Relaxed surfaces of CaIrO3 (Pnma)

Miller indices refer to the conventional cell with roughly a = 5.6 Å, b = 7.6 Å, c = 5.3 Å. A slab's termination, or an adsorbate's site, needn't be the most stable one. Unless it was free, the lattice is the bulk crystal's, which may come from another functional.

A (010) slab with H added as an adsorbate (4 Ca, 1 H, 4 Ir and 12 O atoms, net moment 2.1 μB), relaxed in RPBE with the first 10 atoms held:
21
Lattice="5.4123 0 0 0 5.6952 0 0 0 21.284" pbc="T T F"
O 3.085 2.711 6.222
O 5.034 5.559 6.222
Ca 2.802 0.406 6.467
Ca 5.317 3.253 6.467
O 1.042 1.723 7.793
O 1.664 4.571 7.793
Ir 0 0 8.209
Ir 2.706 2.848 8.209
O 3.748 1.124 8.625
O 4.37 3.972 8.625
O 0.664 0.247 10.139
O 2.175 3.063 10.104
Ca 5.354 2.531 10.248
Ca 2.915 5.346 10.308
O 4.074 1.201 11.724
O 4.307 4.045 11.742
Ir 0.287 5.535 12.154
Ir 2.777 2.691 12.306
O 1.404 1.338 12.675
O 1.559 4.217 12.711
H 3.216 2.61 13.806

A (010) slab with OH added as an adsorbate (4 Ca, 1 H, 4 Ir and 13 O atoms, net moment 2 μB), relaxed in RPBE with the first 10 atoms held:
22
Lattice="5.4123 0 0 0 5.6952 0 0 0 21.284" pbc="T T F"
O 3.085 2.711 6.222
O 5.034 5.559 6.222
Ca 2.802 0.406 6.467
Ca 5.317 3.253 6.467
O 1.042 1.723 7.793
O 1.664 4.571 7.793
Ir 0 0 8.209
Ir 2.706 2.848 8.209
O 3.748 1.124 8.625
O 4.37 3.972 8.625
O 2.052 3.125 10.111
O 0.531 0.238 10.204
Ca 2.771 5.384 10.234
Ca 5.228 2.523 10.261
O 3.816 1.234 11.649
O 4.112 4.049 11.656
Ir 2.471 2.714 12.096
Ir 5.387 5.585 12.195
O 1.418 4.31 12.515
O 1.19 1.448 12.668
O 4.75 5.585 14.027
H 4.07 4.886 14.106

A (010) slab with OH added as an adsorbate (4 Ca, 1 H, 4 Ir and 13 O atoms, net moment 2.5 μB), relaxed in RPBE with the first 10 atoms held:
22
Lattice="5.4123 0 0 0 5.6952 0 0 0 21.284" pbc="T T F"
O 1.346 1.184 6.154
O 1.36 4.032 6.154
Ir 2.571 2.556 6.687
Ir 0.135 5.404 6.687
O 3.975 1.168 7.153
O 4.143 4.016 7.153
O 0.576 0.244 8.625
Ca 5.319 2.499 8.625
O 2.13 3.092 8.625
Ca 2.799 5.347 8.625
O 4.374 3.954 10.107
O 3.737 1.087 10.167
Ir 2.746 2.829 10.554
Ir 5.38 5.649 10.594
O 1.038 1.721 10.973
O 1.665 4.566 11.064
O 3.239 2.764 12.416
O 4.9 5.463 12.449
Ca 2.573 0.53 12.616
Ca 0.131 3.108 12.623
O 1.187 1.683 14.116
H 0.645 1.203 14.759

A (010) slab with C added as an adsorbate (1 C, 4 Ca, 4 Ir and 12 O atoms, net moment 3.4 μB), relaxed in RPBE with the first 10 atoms held:
21
Lattice="5.4123 0 0 0 5.6952 0 0 0 21.284" pbc="T T F"
O 3.085 2.711 6.222
O 5.034 5.559 6.222
Ca 2.802 0.406 6.467
Ca 5.317 3.253 6.467
O 1.042 1.723 7.793
O 1.664 4.571 7.793
Ir 0 0 8.209
Ir 2.706 2.848 8.209
O 3.748 1.124 8.625
O 4.37 3.972 8.625
O 0.64 0.221 10.133
O 2.235 3.065 10.08
Ca 5.407 2.544 10.327
Ca 2.897 5.358 10.31
O 4.006 1.192 11.735
O 4.32 4.078 11.736
Ir 0.225 5.605 12.13
O 1.199 1.624 12.391
Ir 2.886 2.731 12.544
O 1.558 4.44 12.777
C 3.339 2.654 14.175

A (010) slab with O added as an adsorbate (4 Ca, 4 Ir and 13 O atoms, net moment 1.7 μB), relaxed in RPBE with the first 10 atoms held:
21
Lattice="5.4123 0 0 0 5.6952 0 0 0 21.284" pbc="T T F"
O 3.085 2.711 6.222
O 5.034 5.559 6.222
Ca 2.802 0.406 6.467
Ca 5.317 3.253 6.467
O 1.042 1.723 7.793
O 1.664 4.571 7.793
Ir 0 0 8.209
Ir 2.706 2.848 8.209
O 3.748 1.124 8.625
O 4.37 3.972 8.625
O 0.541 0.215 10.169
Ca 5.386 2.61 10.221
O 2.191 3.042 10.217
Ca 2.781 5.319 10.189
O 3.924 1.282 11.449
O 4.232 4.137 11.665
Ir 5.374 0.045 12.268
Ir 2.754 2.667 12.321
O 1.187 1.554 12.483
O 0.355 4.887 13.7
O 2.757 3.54 13.787

A (010) slab (4 Ca, 4 Ir and 12 O atoms, net moment 0.1 μB), relaxed in RPBE with the first 10 atoms held:
20
Lattice="5.4123 0 0 0 5.6952 0 0 0 21.284" pbc="T T F"
O 3.085 2.711 6.222
O 5.034 5.559 6.222
Ca 2.802 0.406 6.467
Ca 5.317 3.253 6.467
O 1.042 1.723 7.793
O 1.664 4.571 7.793
Ir 0 0 8.209
Ir 2.706 2.848 8.209
O 3.748 1.124 8.625
O 4.37 3.972 8.625
O 0.623 0.238 10.114
Ca 2.804 5.298 10.144
Ca 5.356 2.586 10.173
O 2.159 3.043 10.261
O 3.829 1.346 11.493
O 4.238 4.153 11.773
Ir 5.215 0.127 12.156
Ir 2.578 2.69 12.354
O 1.249 1.308 12.619
O 2.391 3.674 13.759

A (010) slab with CO added as an adsorbate (1 C, 4 Ca, 4 Ir and 13 O atoms, net moment 1.6 μB), relaxed in RPBE with the first 10 atoms held:
22
Lattice="5.4123 0 0 0 5.6952 0 0 0 21.284" pbc="T T F"
O 3.085 2.711 6.222
O 5.034 5.559 6.222
Ca 2.802 0.406 6.467
Ca 5.317 3.253 6.467
O 1.042 1.723 7.793
O 1.664 4.571 7.793
Ir 0 0 8.209
Ir 2.706 2.848 8.209
O 3.748 1.124 8.625
O 4.37 3.972 8.625
O 0.664 0.256 10.121
Ca 5.369 2.543 10.212
O 2.185 3.061 10.233
Ca 2.897 5.357 10.251
O 4.034 1.206 11.628
O 4.339 4.103 11.627
Ir 0.251 5.604 12.105
Ir 2.8 2.77 12.247
O 1.238 1.451 12.655
O 1.506 4.341 12.707
C 3.305 2.664 14.03
O 3.64 2.601 15.134
